Relaxed point defects in As2Se3 (P21/c)

Each is one defect in a periodic cell, named by the atoms that it adds and removes. Nearby atoms may have rearranged, and its site needn't be the most stable one. Unless it was free, the lattice is the bulk crystal's, which may come from another functional.

Pd in place of one As atom (As23PdSe36, charge +3), loosely relaxed in r2SCAN+rVV10:
60
Lattice="0 10.0007 0 0.1046 0 12.0851 12.9803 0 0.0072" pbc="T T T"
As 9.215 3.691 0.092
As 3.763 6.786 0.169
As 7.979 6.85 0.183
As 12.583 6.441 0.419
Se 12.97 8.692 1.087
Se 1.685 1.929 1.168
Se 8.799 8.824 1.229
Se 4.341 8.861 1.211
Se 10.648 2.195 1.432
Se 6.408 2.075 1.461
Se 2.286 5.956 1.943
Se 6.494 5.996 1.905
Se 10.868 5.801 2.056
As 1.628 8.09 2.836
As 10.323 7.997 2.923
As 5.919 8.111 2.897
As 0.433 2.896 3.11
As 5.056 3.052 3.25
As 9.347 3.076 3.334
Se 12.923 0.712 4.072
Se 4.543 0.908 4.238
Se 8.777 0.9 4.248
Se 0.276 6.999 4.567
Se 4.547 7.07 4.624
Se 2.112 3.667 4.72
Se 8.895 7.008 4.657
Se 6.668 3.83 4.892
Se 10.995 3.611 5.062
As 11.367 1.348 5.79
As 2.875 1.683 5.839
As 7.217 1.731 5.938
As 10.388 8.149 6.235
As 1.667 8.201 6.177
As 5.945 8.287 6.229
Se 2.303 6.123 7.21
Se 11.033 6.059 7.233
Se 6.639 6.259 7.278
Se 4.256 2.973 7.428
Se 8.536 3.181 7.635
Se 12.65 2.682 7.813
Se 4.401 9.068 7.949
Se 8.919 9.124 7.936
Se 0.134 8.919 7.965
As 12.798 6.67 8.772
As 3.846 6.94 8.933
Pd 10.46 2.285 9.001
As 8.158 7.082 8.958
As 2.954 1.964 9.215
As 6.982 2.186 9.307
Se 12.613 1.51 9.897
Se 2.27 4.074 10.192
Se 6.405 4.266 10.314
Se 10.644 4.613 10.319
Se 2.386 7.916 10.636
Se 11.089 7.085 10.725
Se 6.762 8.141 10.66
Se 8.935 1.639 10.783
Se 4.496 1.191 10.902
As 0.544 3.28 11.674
As 4.97 3.259 12.033

Pd in place of one As atom (As23PdSe36, charge -3), loosely relaxed in r2SCAN+rVV10:
60
Lattice="0 10.0007 0 0.1046 0 12.0851 12.9803 0 0.0072" pbc="T T T"
As 9.149 3.171 0.027
As 3.755 6.757 0.118
As 12.351 6.755 0.094
As 7.977 6.711 0.153
Se 0.041 8.812 1.111
Se 8.679 8.793 1.146
Se 4.254 8.854 1.146
Se 6.493 1.832 1.336
Se 1.941 1.899 1.346
Se 10.623 1.949 1.57
Se 2.197 5.917 1.81
Se 10.859 5.914 1.835
Se 6.429 5.955 1.81
As 10.238 8.034 2.821
As 1.602 8.072 2.814
As 5.841 8.257 2.861
As 4.905 2.605 3.113
As 0.574 2.784 3.168
As 9.426 2.978 3.488
Se 4.536 0.501 4.11
Se 0.063 0.672 4.129
Se 8.576 0.817 4.263
Se 0.202 7.009 4.52
Se 4.531 7.043 4.535
Se 8.861 7.006 4.546
Se 2.39 3.66 4.576
Se 6.322 3.69 4.786
Se 10.947 3.551 5.145
As 7.034 1.703 5.897
As 2.329 1.772 6.042
Pd 12.903 2.153 6.113
As 1.554 8.336 6.088
As 10.255 8.269 6.136
As 5.935 8.226 6.15
Se 2.211 6.249 7.121
Se 6.604 6.152 7.183
Se 10.967 6.216 7.174
Se 8.502 2.961 7.444
Se 3.867 3.082 7.549
Se 12.988 9.191 7.785
Se 4.424 9.054 7.869
Se 8.725 9.078 7.871
Se 0.101 3.626 8.019
As 3.779 6.936 8.829
As 8.159 6.947 8.867
As 12.505 7.039 8.854
As 7.17 1.982 9.212
As 11.446 2.368 9.176
As 2.599 2.183 9.361
Se 6.579 4.062 10.254
Se 10.715 4.28 10.464
Se 2.317 4.232 10.576
Se 2.432 7.983 10.566
Se 6.74 7.958 10.574
Se 11.08 8.023 10.585
Se 4.348 1.202 10.81
Se 8.835 1.192 10.813
Se 12.849 1.317 10.882
As 5.118 3.126 11.993
As 0.623 3.26 12.051

Pd in place of one As atom (As23PdSe36, charge -2, atomic moments summing to 0.7 μB), relaxed in r2SCAN+rVV10:
60
Lattice="0 10.0007 0 0.1046 0 12.0851 12.9803 0 0.0072" pbc="T T T"
As 9.161 3.183 0.039
As 8.053 6.728 0.129
As 12.368 6.747 0.072
As 3.721 6.774 0.106
Se 4.384 8.834 1.14
Se 12.985 8.813 1.104
Se 8.713 8.781 1.168
Se 2.016 1.964 1.365
Se 6.317 1.905 1.471
Se 10.616 1.922 1.566
Se 6.515 5.912 1.831
Se 10.888 5.888 1.826
Se 2.18 5.956 1.789
As 10.283 7.994 2.839
As 1.591 8.137 2.795
As 5.928 8.053 2.825
As 0.522 2.801 3.112
As 4.826 2.865 3.198
As 9.481 2.924 3.508
Se 0.062 0.63 3.994
Se 4.247 0.792 4.227
Se 8.541 0.81 4.288
Se 4.53 7.021 4.538
Se 0.227 7.061 4.513
Se 8.906 6.946 4.557
Se 2.17 3.814 4.657
Se 6.38 3.748 4.843
Se 11.062 3.411 5.166
As 7.044 1.731 5.942
As 2.512 1.853 5.926
Pd 12.871 1.844 6.128
As 5.961 8.219 6.135
As 10.276 8.257 6.133
As 1.572 8.366 6.099
Se 2.214 6.29 7.146
Se 6.606 6.162 7.195
Se 11.002 6.203 7.164
Se 8.52 2.942 7.501
Se 3.996 3.084 7.511
Se 12.986 9.239 7.757
Se 13.031 3.47 7.946
Se 4.468 9.096 7.851
Se 8.751 9.059 7.868
As 3.802 6.992 8.828
As 12.515 7.051 8.847
As 8.19 6.931 8.859
As 11.458 2.264 9.224
As 7.13 1.996 9.253
As 2.642 2.134 9.279
Se 6.532 4.081 10.283
Se 2.326 4.216 10.437
Se 10.723 4.221 10.456
Se 2.445 8.026 10.567
Se 6.785 7.95 10.579
Se 11.076 8.018 10.573
Se 4.325 1.197 10.823
Se 8.722 1.189 10.905
Se 12.941 1.3 10.908
As 5.014 3.161 11.989
As 0.701 3.287 12.009

Pd in place of one As atom (As23PdSe36, atomic moments summing to 0.7 μB), loosely relaxed in r2SCAN+rVV10:
60
Lattice="0 10.0007 0 0.1046 0 12.0851 12.9803 0 0.0072" pbc="T T T"
As 3.753 6.748 0.134
As 8.114 6.782 0.143
As 12.425 6.778 0.125
Se 0.079 8.857 1.12
Se 4.42 8.799 1.175
Se 8.76 8.839 1.172
Se 1.795 2.005 1.361
Se 6.308 1.97 1.461
Se 10.653 2.07 1.533
Se 2.207 5.945 1.838
Se 6.599 5.916 1.85
Se 10.912 5.958 1.865
As 5.98 8.016 2.849
As 1.638 8.078 2.818
As 10.339 8.078 2.853
As 0.509 2.998 3.176
As 4.936 2.96 3.245
As 9.202 3.032 3.244
Se 8.596 0.88 4.191
Se 12.95 0.872 4.175
Se 4.345 0.851 4.252
Se 0.254 7.027 4.539
Se 4.599 6.977 4.574
Se 8.953 7.02 4.571
Se 2.17 3.761 4.797
Se 6.476 3.78 4.927
Se 10.726 3.741 4.965
As 2.753 1.725 5.909
As 7.171 1.706 5.943
As 11.446 1.664 5.95
As 1.667 8.219 6.156
As 6.016 8.189 6.17
As 10.367 8.22 6.176
Se 2.303 6.156 7.199
Se 11.014 6.176 7.234
Se 6.703 6.168 7.255
Se 4.149 2.928 7.53
Se 12.726 2.859 7.584
Se 8.658 2.963 7.603
Se 4.503 9.018 7.887
Se 0.177 9.075 7.885
Se 8.836 9.092 7.881
As 3.864 6.916 8.884
As 8.261 6.986 8.918
As 12.569 6.966 8.912
Pd 10.941 2.105 9.132
As 2.712 1.958 9.259
As 7.177 1.965 9.279
Se 2.141 4.081 10.23
Se 6.574 4.05 10.288
Se 10.713 4.353 10.4
Se 2.484 7.975 10.597
Se 6.825 8 10.616
Se 11.148 8.012 10.6
Se 9.1 1.323 10.703
Se 12.659 1.294 10.718
Se 4.32 1.169 10.907
As 0.479 3.257 11.842
As 4.99 3.197 11.968
As 9.348 3.358 12.059

Pd in place of one As atom (As23PdSe36, charge +2, atomic moments summing to 0.7 μB), loosely relaxed in r2SCAN+rVV10:
60
Lattice="0 10.0007 0 0.1046 0 12.0851 12.9803 0 0.0072" pbc="T T T"
As 3.852 6.769 0.126
As 12.633 6.809 0.117
As 8.272 6.793 0.165
Se 4.53 8.818 1.174
Se 0.187 8.884 1.21
Se 8.926 8.827 1.265
Se 6.192 2.001 1.493
Se 10.485 2.277 1.52
Se 1.709 2.095 1.61
Se 2.327 5.939 1.832
Se 6.687 5.914 1.816
Se 11.122 5.879 1.776
As 10.608 7.985 2.777
As 1.788 8.062 2.846
As 6.053 8 2.854
As 8.865 3.281 3.033
As 4.732 3.009 3.192
As 0.331 3.196 3.316
Se 4.17 0.883 4.18
Se 8.909 1.208 4.383
Se 12.41 1.216 4.383
Se 9.189 6.78 4.528
Se 0.387 6.997 4.548
Se 4.656 6.969 4.559
Se 10.143 4.44 4.79
Se 2.022 3.807 4.935
Se 6.312 3.812 4.873
As 2.685 1.727 5.919
As 7.003 1.765 5.895
Pd 10.67 2.062 5.931
As 6.09 8.149 6.163
As 10.657 8.071 6.24
As 1.769 8.215 6.164
Se 6.743 6.119 7.248
Se 2.425 6.173 7.237
Se 11.215 5.975 7.293
Se 12.506 2.733 7.407
Se 4.113 2.914 7.528
Se 8.549 2.868 7.456
Se 9.035 8.944 7.82
Se 0.154 9.007 7.83
Se 4.615 9.056 7.873
As 8.353 6.879 8.889
As 12.769 6.896 8.947
As 3.987 6.967 8.909
As 7.038 1.814 9.278
As 2.74 1.908 9.269
As 11.274 1.87 9.292
Se 10.69 4.052 10.126
Se 6.494 4.005 10.163
Se 2.138 4.032 10.254
Se 11.272 7.913 10.588
Se 2.581 8.025 10.602
Se 6.985 7.956 10.6
Se 4.37 1.133 10.898
Se 12.895 1.175 10.947
Se 8.578 1.13 10.992
As 4.964 3.221 11.915
As 0.535 3.266 11.929
As 9.169 3.293 11.864

C in place of one Se atom (As24CSe35, charge -2), loosely relaxed in r2SCAN+rVV10:
60
Lattice="0 10.0007 0 0.1046 0 12.0851 12.9803 0 0.0072" pbc="T T T"
As 8.058 6.635 0.223
As 3.491 6.649 0.269
As 12.693 6.791 0.515
Se 4.278 8.73 1.231
Se 8.671 8.703 1.229
Se 12.667 9.074 1.249
Se 2.092 1.981 1.334
Se 6.372 1.994 1.393
Se 10.674 1.982 1.387
Se 1.822 5.963 1.824
Se 6.471 5.854 1.923
Se 11.02 5.88 2.075
As 5.858 7.993 2.875
As 10.26 7.995 2.923
As 0.608 2.821 3.096
As 4.97 3.033 3.113
As 9.345 2.983 3.171
As 1.075 9.55 3.312
C 0.217 1.15 3.98
Se 8.589 0.843 4.065
Se 4.376 0.936 4.14
Se 8.856 6.941 4.644
Se 4.423 7.041 4.615
Se 2.188 3.841 4.697
Se 0.144 7.707 4.653
Se 6.538 3.779 4.803
Se 10.947 3.482 4.883
As 11.945 1.278 5.378
As 7.144 1.691 5.82
As 2.817 1.832 5.813
As 5.937 8.128 6.223
As 10.247 8.184 6.24
As 1.578 8.467 6.43
Se 2.168 6.274 7.2
Se 13.001 2.84 7.332
Se 6.561 6.084 7.283
Se 10.904 6.126 7.256
Se 8.634 2.814 7.416
Se 4.233 2.997 7.433
Se 8.646 9.004 7.924
Se 4.486 9.021 7.987
Se 12.965 9.049 8.165
As 3.758 6.909 8.921
As 8.192 6.886 8.944
As 11.61 1.9 9.06
As 12.351 6.883 9.087
As 2.834 1.949 9.152
As 7.214 1.865 9.164
Se 6.63 4 10.144
Se 10.965 4.01 10.112
Se 2.306 4.075 10.164
Se 6.743 7.807 10.699
Se 10.917 7.841 10.702
Se 2.385 7.948 10.652
Se 8.792 1.11 10.834
Se 0.168 1.202 10.801
Se 4.426 1.156 10.823
As 9.43 3.193 11.821
As 5.082 3.205 11.865
As 0.778 3.264 11.884

C in place of one Se atom (As24CSe35), loosely relaxed in r2SCAN+rVV10:
60
Lattice="0 10.0007 0 0.1046 0 12.0851 12.9803 0 0.0072" pbc="T T T"
As 8.28 6.683 0.126
As 3.817 6.751 0.109
As 12.495 6.742 0.161
Se 0.184 8.791 1.206
Se 4.466 8.794 1.153
Se 8.779 8.772 1.19
Se 1.952 1.969 1.493
Se 6.266 1.982 1.468
Se 10.59 2.015 1.516
Se 2.327 5.865 1.842
Se 6.607 5.878 1.758
Se 10.995 5.872 1.889
As 6.074 7.996 2.795
As 1.743 7.972 2.871
As 10.308 7.968 2.875
As 0.558 3.03 3.192
As 4.841 2.999 3.165
As 9.203 3.109 3.216
Se 4.253 0.888 4.181
Se 12.907 0.944 4.22
Se 8.626 0.979 4.186
Se 8.794 6.928 4.513
Se 0.306 6.952 4.576
Se 4.693 7.057 4.596
Se 6.384 3.795 4.841
Se 2.122 3.793 4.869
Se 10.76 3.871 4.939
As 2.754 1.733 5.91
As 7.051 1.746 5.876
As 11.427 1.804 5.953
As 10.258 8.082 6.056
As 6.096 8.296 6.198
As 1.565 8.179 6.265
Se 6.784 6.161 7.111
Se 2.308 6.153 7.274
Se 4.166 2.944 7.515
Se 8.436 2.93 7.519
Se 12.838 3.032 7.542
Se 9.196 9.418 7.729
Se 4.545 9.047 7.905
Se 12.92 9.007 7.882
C 9.844 7.575 7.959
As 11.648 7.093 8.689
As 8.477 6.334 8.783
As 3.911 6.93 8.887
As 2.756 1.912 9.224
As 7.043 1.908 9.25
As 11.463 1.966 9.25
Se 2.179 4.03 10.232
Se 6.46 4.018 10.254
Se 10.894 4.043 10.323
Se 7.238 7.772 10.348
Se 2.486 7.927 10.589
Se 11.098 8.039 10.819
Se 4.3 1.113 10.906
Se 8.66 1.123 10.884
Se 13.018 1.135 10.911
As 0.675 3.184 11.955
As 4.942 3.168 11.951
As 9.305 3.177 11.955

C in place of one Se atom (As24CSe35, charge -1, atomic moments summing to 0.6 μB), loosely relaxed in r2SCAN+rVV10:
60
Lattice="0 10.0007 0 0.1046 0 12.0851 12.9803 0 0.0072" pbc="T T T"
As 7.881 6.697 0.098
As 12.562 6.662 0.131
Se 0.187 8.704 1.196
Se 8.623 8.734 1.153
Se 1.959 1.99 1.48
Se 6.335 2.007 1.496
Se 10.633 2.076 1.507
Se 4.079 8.8 1.476
Se 10.908 5.88 1.78
Se 2.061 5.637 1.878
Se 6.466 5.883 1.925
As 10.315 8.018 2.73
As 1.63 7.692 2.905
As 5.885 8.005 2.922
As 4.868 2.993 3.184
As 0.619 3.112 3.186
As 9.268 3.148 3.238
Se 4.329 0.875 4.229
Se 8.66 1.009 4.18
Se 12.968 0.953 4.195
Se 8.98 7.027 4.529
Se 4.622 6.947 4.692
Se 12.984 6.963 4.752
Se 2.226 3.785 4.854
Se 6.399 3.839 4.867
Se 10.822 3.905 4.947
As 2.771 1.713 5.923
As 7.123 1.803 5.894
As 11.486 1.803 5.906
As 1.531 8.21 6.146
As 10.343 8.339 6.088
As 6.132 8.207 6.162
Se 2.254 6.185 7.203
Se 6.988 6.204 7.163
Se 4.198 2.91 7.53
Se 8.518 3.02 7.515
Se 12.88 3.019 7.522
C 10.403 7.12 7.616
Se 8.707 9.389 7.702
Se 4.574 9.018 7.843
Se 0.107 9.059 7.905
As 12.048 6.958 8.615
As 8.739 7.136 8.632
As 3.942 6.878 8.748
As 7.139 1.956 9.232
As 11.466 1.989 9.219
As 2.823 1.872 9.261
Se 2.259 4.003 10.241
Se 6.515 4.054 10.239
Se 10.864 4.095 10.249
Se 2.653 7.926 10.533
Se 11.185 7.921 10.679
Se 6.345 7.844 10.842
Se 4.395 1.111 10.94
Se 8.726 1.182 10.888
Se 12.988 1.168 10.919
As 0.707 3.22 11.948
As 5.015 3.187 11.966
As 9.328 3.243 11.96
As 4.284 6.95 12.062

C in place of one Se atom (As24CSe35, charge +2), loosely relaxed in r2SCAN+rVV10:
60
Lattice="0 10.0007 0 0.1046 0 12.0851 12.9803 0 0.0072" pbc="T T T"
As 3.775 6.77 0.129
As 8.108 6.838 0.147
As 12.426 6.838 0.169
Se 4.413 8.793 1.237
Se 0.119 8.867 1.221
Se 8.641 8.866 1.304
Se 1.588 2.151 1.424
Se 6.242 1.984 1.553
Se 10.803 1.981 1.747
Se 2.244 5.898 1.819
Se 6.584 5.862 1.813
Se 10.821 5.984 1.799
As 12.809 3.388 2.522
As 5.97 7.933 2.885
As 1.671 7.99 2.861
As 10.267 8.043 2.891
As 9.018 2.987 3.295
As 4.932 3.064 3.271
Se 4.207 0.94 4.221
Se 8.631 0.828 4.289
C 0.208 2.773 4.344
Se 0.253 6.909 4.533
Se 4.58 6.868 4.586
Se 8.933 6.941 4.618
Se 1.824 3.506 4.816
Se 6.584 3.749 4.917
Se 10.556 3.964 4.895
As 11.861 1.984 5.522
As 7.098 1.644 5.992
As 2.856 1.556 6.106
As 1.671 8.094 6.126
As 5.99 8.112 6.16
As 10.375 8.161 6.21
Se 2.304 6.066 7.22
Se 6.666 6.118 7.289
Se 10.991 6.128 7.299
Se 4.266 2.875 7.523
Se 12.847 2.916 7.518
Se 8.522 2.846 7.589
Se 0.204 9.006 7.848
Se 4.462 9.002 7.849
Se 8.822 9.043 7.88
As 3.878 6.911 8.891
As 12.577 6.948 8.942
As 8.215 6.965 8.942
As 11.339 1.831 9.118
As 2.835 1.904 9.286
As 7.21 1.849 9.38
Se 10.785 4.01 10.103
Se 2.248 4.07 10.135
Se 6.695 4.002 10.38
Se 2.491 7.982 10.594
Se 6.805 8.034 10.624
Se 11.162 8.018 10.612
Se 12.968 1.125 10.772
Se 8.845 1.117 11.034
Se 4.343 1.173 11.006
As 0.553 3.265 11.642
As 9.421 3.278 11.918
As 5.022 3.242 12.006

C in place of one Se atom (As24CSe35, charge +1, atomic moments summing to 0.6 μB), loosely relaxed in r2SCAN+rVV10:
60
Lattice="0 10.0007 0 0.1046 0 12.0851 12.9803 0 0.0072" pbc="T T T"
As 3.769 6.73 0.144
As 8.104 6.782 0.157
As 12.419 6.837 0.183
Se 4.421 8.766 1.211
Se 8.641 8.842 1.249
Se 0.138 8.877 1.209
Se 1.647 2.156 1.428
Se 6.249 1.944 1.514
Se 10.777 1.96 1.713
Se 6.591 5.847 1.845
Se 2.239 5.9 1.852
Se 10.852 6.013 1.855
As 12.871 3.336 2.603
As 5.979 7.94 2.873
As 1.678 8.011 2.865
As 10.251 8.097 2.888
As 4.882 2.941 3.249
As 9.024 2.958 3.28
Se 4.311 0.792 4.201
Se 8.608 0.803 4.283
C 0.262 2.684 4.372
Se 0.243 6.961 4.543
Se 4.586 6.893 4.589
Se 8.901 7.05 4.618
Se 1.88 3.484 4.898
Se 6.511 3.721 4.885
Se 10.457 3.94 4.918
As 11.858 2.027 5.548
As 2.885 1.539 5.995
As 7.088 1.645 5.984
As 1.664 8.141 6.148
As 5.993 8.133 6.174
As 10.344 8.235 6.217
Se 2.307 6.102 7.207
Se 6.679 6.119 7.267
Se 10.976 6.178 7.264
Se 4.269 2.861 7.488
Se 12.846 3.014 7.534
Se 8.514 2.871 7.566
Se 0.199 9.04 7.874
Se 4.474 8.996 7.879
Se 8.795 9.048 7.924
As 3.871 6.896 8.889
As 8.221 6.939 8.941
As 12.559 6.959 8.926
As 11.36 1.904 9.108
As 2.84 1.911 9.236
As 7.199 1.868 9.357
Se 10.778 4.046 10.139
Se 2.286 4.074 10.128
Se 6.631 4.005 10.345
Se 2.487 7.944 10.609
Se 6.793 7.972 10.63
Se 11.153 8.015 10.621
Se 12.964 1.176 10.786
Se 8.825 1.134 11.019
Se 4.34 1.16 10.967
As 0.601 3.297 11.673
As 5.003 3.217 11.997
As 9.439 3.254 11.957

C in place of one Se atom (As24CSe35, charge +4), loosely relaxed in r2SCAN+rVV10:
60
Lattice="0 10.0007 0 0.1046 0 12.0851 12.9803 0 0.0072" pbc="T T T"
As 3.659 6.348 0.087
As 8.065 6.604 0.139
As 12.564 6.649 0.332
Se 8.556 8.8 1.01
Se 4.196 8.593 1.213
Se 0.359 8.719 1.336
Se 6.261 1.831 1.447
Se 1.865 2.006 1.464
Se 10.573 1.963 1.45
Se 6.582 5.792 1.839
Se 10.72 5.967 1.753
Se 2.296 5.702 1.928
As 2.207 8.018 2.689
As 10.14 8.125 2.703
As 6.044 7.934 2.82
As 9.123 2.976 3.136
As 4.835 2.839 3.153
As 0.427 2.977 3.16
Se 8.579 0.876 4.191
Se 12.766 0.912 4.21
Se 4.213 0.773 4.266
Se 8.832 7.095 4.498
Se 4.688 6.952 4.559
Se 2.162 3.721 4.729
Se 6.356 3.724 4.812
Se 10.649 3.856 4.804
As 7.071 1.74 5.915
As 11.301 1.859 5.936
As 2.715 1.756 5.955
As 10.238 8.372 6.028
As 1.006 8.461 5.955
As 6.039 8.249 6.108
C 12.977 6.856 6.297
Se 1.632 6.063 6.434
Se 11.35 6.344 6.949
Se 6.583 6.156 7.223
Se 8.456 3.023 7.476
Se 4.117 3.059 7.485
Se 12.766 3.078 7.479
Se 4.353 8.965 7.753
Se 8.864 9.027 7.882
Se 0.512 9.45 8.125
As 8.178 6.927 8.865
As 4.534 7.043 9.085
As 7.065 1.988 9.183
As 11.388 2.056 9.228
As 2.701 2.151 9.252
As 0.408 7.35 9.293
Se 6.494 4.062 10.276
Se 10.807 4.146 10.256
Se 2.176 4.246 10.332
Se 6.608 7.964 10.492
Se 2.603 8.025 10.631
Se 11.589 8.027 10.717
Se 8.666 1.162 10.797
Se 4.25 1.202 10.858
Se 12.957 1.265 10.912
As 9.287 3.183 11.923
As 5.003 3.147 11.989
As 0.586 3.288 11.973

C in place of one Se atom (As24CSe35, charge +3, atomic moments summing to 0.7 μB), loosely relaxed in r2SCAN+rVV10:
60
Lattice="0 10.0007 0 0.1046 0 12.0851 12.9803 0 0.0072" pbc="T T T"
As 8.049 6.685 0.116
As 3.612 6.644 0.238
As 12.427 6.545 0.386
Se 8.773 8.737 1.121
Se 4.233 8.799 1.092
Se 1.935 1.932 1.537
Se 10.61 1.868 1.548
Se 6.224 1.958 1.516
Se 12.879 8.641 1.488
Se 6.405 5.95 1.777
Se 10.672 5.659 1.852
Se 2.233 5.871 2.072
As 5.877 8.111 2.746
As 10.227 7.811 2.822
As 1.726 8.058 2.974
As 0.499 2.951 3.212
As 4.839 3.015 3.215
As 9.226 2.848 3.266
Se 8.393 0.761 4.313
Se 4.243 0.935 4.27
Se 12.908 0.868 4.306
Se 4.529 7.116 4.541
Se 8.681 7.102 4.641
C 0.856 7.445 4.697
Se 6.454 3.846 4.841
Se 2.036 3.819 4.862
Se 12.196 6.849 4.929
Se 10.674 3.742 4.98
As 9.798 8.944 5.719
As 2.711 1.812 5.967
As 11.47 1.767 6.054
As 6.917 1.883 6.077
As 1.879 8.263 6.228
As 5.901 8.338 6.173
Se 2.481 6.131 7.173
Se 6.471 6.243 7.217
Se 4.131 3.026 7.558
Se 8.443 3.009 7.589
Se 12.813 3.011 7.627
Se 0.107 8.896 7.844
Se 8.816 9.16 7.891
Se 4.434 9.141 7.957
As 8.183 6.956 8.77
As 3.967 6.961 8.888
As 11.428 1.901 9.324
As 2.726 1.977 9.268
As 7.046 1.961 9.31
As 0.232 7.008 9.276
Se 10.829 3.997 10.34
Se 2.146 4.06 10.326
Se 6.493 4.072 10.323
Se 6.854 7.953 10.547
Se 2.295 7.989 10.562
Se 11.419 7.819 10.694
Se 8.628 1.106 10.928
Se 4.32 1.17 10.896
Se 13.001 1.101 10.977
As 0.632 3.148 12.024
As 9.295 3.125 12.021
As 4.944 3.197 11.999

Mn in place of one As atom (As23MnSe36, charge +4, atomic moments summing to 2.4 μB), loosely relaxed in r2SCAN+rVV10:
60
Lattice="0 10.0007 0 0.1046 0 12.0851 12.9803 0 0.0072" pbc="T T T"
As 3.704 6.754 0.166
As 8.103 6.785 0.193
As 12.466 6.824 0.163
Se 4.328 8.799 1.257
Se 8.715 8.819 1.315
Se 12.923 8.884 1.312
Se 10.645 2.152 1.407
Se 1.908 2.001 1.505
Se 6.356 1.988 1.491
Se 6.531 5.884 1.836
Se 10.885 5.889 1.804
Se 2.141 5.94 1.86
As 5.921 7.966 2.886
As 10.363 7.983 2.868
As 1.602 8.057 2.886
As 9.157 3.15 3.046
As 4.913 2.997 3.202
As 0.495 3.051 3.219
Se 4.331 0.878 4.194
Se 12.576 1.093 4.314
Se 9.044 1.058 4.359
Se 10.638 4.27 4.623
Se 0.215 7.021 4.623
Se 4.528 6.958 4.622
Se 8.959 6.959 4.644
Se 2.141 3.777 4.84
Se 6.529 3.797 4.835
Mn 10.853 2.144 5.784
As 2.785 1.706 5.881
As 7.18 1.753 5.878
As 1.621 8.243 6.207
As 5.981 8.156 6.189
As 10.407 8.165 6.261
Se 8.777 2.891 7.323
Se 6.613 6.133 7.324
Se 10.999 6.089 7.33
Se 2.249 6.188 7.283
Se 12.593 2.788 7.371
Se 4.222 2.948 7.439
Se 0.075 9.085 7.901
Se 4.473 9.069 7.875
Se 8.831 9.053 7.896
As 3.844 6.982 8.923
As 8.223 6.961 8.933
As 12.603 6.962 8.942
As 2.93 1.913 9.214
As 7.069 1.921 9.3
As 11.351 1.953 9.266
Se 6.605 4.102 10.223
Se 10.823 4.107 10.184
Se 2.36 3.995 10.274
Se 11.116 7.94 10.638
Se 2.454 8.02 10.647
Se 4.753 1.133 10.704
Se 6.801 7.955 10.658
Se 13.053 1.178 10.817
Se 8.677 1.165 10.922
As 0.706 3.227 11.903
As 5.107 3.197 11.947
As 9.271 3.299 11.878

Mn in place of one As atom (As23MnSe36, charge +2, atomic moments summing to 3.7 μB), loosely relaxed in r2SCAN+rVV10:
60
Lattice="0 10.0007 0 0.1046 0 12.0851 12.9803 0 0.0072" pbc="T T T"
As 3.818 6.738 0.172
As 8.139 6.748 0.162
As 12.544 6.721 0.204
Se 0.132 8.841 1.171
Se 4.461 8.811 1.196
Se 8.815 8.805 1.191
Se 1.789 2.019 1.406
Se 6.281 2 1.448
Se 10.589 2.092 1.499
Se 6.626 5.908 1.872
Se 10.984 5.894 1.893
Se 2.274 5.954 1.887
As 10.422 8.037 2.839
As 6.04 8.028 2.856
As 1.726 8.093 2.861
As 0.47 3.013 3.219
As 4.868 3 3.2
As 9.11 3.084 3.193
Se 8.531 0.925 4.119
Se 4.301 0.884 4.217
Se 12.869 0.876 4.189
Se 4.636 7.031 4.594
Se 0.316 7.061 4.578
Se 9.017 7.05 4.597
Se 2.127 3.798 4.813
Se 6.426 3.8 4.88
Se 10.658 3.785 4.909
As 11.257 1.657 5.849
As 2.733 1.748 5.887
As 7.074 1.706 5.876
As 10.462 8.219 6.193
As 1.72 8.267 6.193
As 6.043 8.25 6.184
Se 2.375 6.192 7.227
Se 6.729 6.208 7.247
Se 11.082 6.158 7.254
Se 4.128 2.938 7.524
Se 8.561 2.952 7.529
Se 12.566 2.772 7.595
Se 0.225 9.088 7.933
Se 4.542 9.081 7.915
Se 8.899 9.101 7.87
As 12.683 6.943 8.9
As 3.939 6.964 8.902
As 8.301 7.004 8.906
As 2.707 1.947 9.248
As 7.098 1.952 9.211
Mn 10.909 2.183 9.238
Se 2.081 4.049 10.23
Se 6.53 4.035 10.246
Se 10.726 4.306 10.327
Se 2.522 7.949 10.643
Se 11.219 7.852 10.647
Se 6.876 7.993 10.636
Se 9.002 1.268 10.671
Se 12.586 1.276 10.754
Se 4.316 1.159 10.884
As 0.489 3.233 11.885
As 4.961 3.212 11.945
As 9.294 3.301 12.001

Mn in place of one As atom (As23MnSe36, atomic moments summing to 3.7 μB), loosely relaxed in r2SCAN+rVV10:
60
Lattice="0 10.0007 0 0.1046 0 12.0851 12.9803 0 0.0072" pbc="T T T"
As 3.736 6.741 0.138
As 8.11 6.769 0.144
As 12.409 6.809 0.124
Se 4.411 8.787 1.181
Se 8.73 8.838 1.169
Se 0.08 8.867 1.156
Se 1.853 2.01 1.445
Se 6.299 1.94 1.465
Se 10.699 2.052 1.52
Se 2.179 5.941 1.836
Se 6.589 5.91 1.851
Se 10.902 5.968 1.857
As 1.628 8.066 2.841
As 10.311 8.083 2.848
As 5.973 8.012 2.858
As 0.526 3.038 3.21
As 4.873 2.962 3.191
As 9.22 3.026 3.202
Se 4.3 0.86 4.233
Se 8.59 0.889 4.155
Se 12.952 0.928 4.251
Se 0.227 7.034 4.556
Se 4.581 6.979 4.577
Se 8.936 7.025 4.573
Se 2.202 3.799 4.806
Se 6.43 3.779 4.855
Se 10.698 3.772 4.956
As 7.108 1.718 5.881
As 2.774 1.77 5.926
As 11.389 1.704 5.978
As 1.646 8.228 6.166
As 5.993 8.185 6.18
As 10.339 8.231 6.178
Se 6.683 6.148 7.24
Se 2.276 6.17 7.222
Se 10.988 6.192 7.245
Se 4.196 2.951 7.542
Se 8.562 2.955 7.489
Se 12.729 2.911 7.591
Se 4.487 9.039 7.892
Se 0.159 9.108 7.885
Se 8.783 9.1 7.862
As 3.854 6.93 8.887
As 8.236 6.984 8.902
As 12.539 7.004 8.919
As 7.255 1.9 9.24
As 2.75 1.958 9.243
Mn 11.21 2.259 9.372
Se 6.644 3.973 10.281
Se 2.158 4.059 10.262
Se 10.674 4.428 10.372
Se 9.21 1.232 10.631
Se 2.474 7.98 10.604
Se 6.803 7.969 10.618
Se 11.133 8.057 10.61
Se 12.85 1.166 10.772
Se 4.322 1.147 10.898
As 0.539 3.19 11.885
As 5.028 3.17 11.948
As 9.367 3.262 11.995
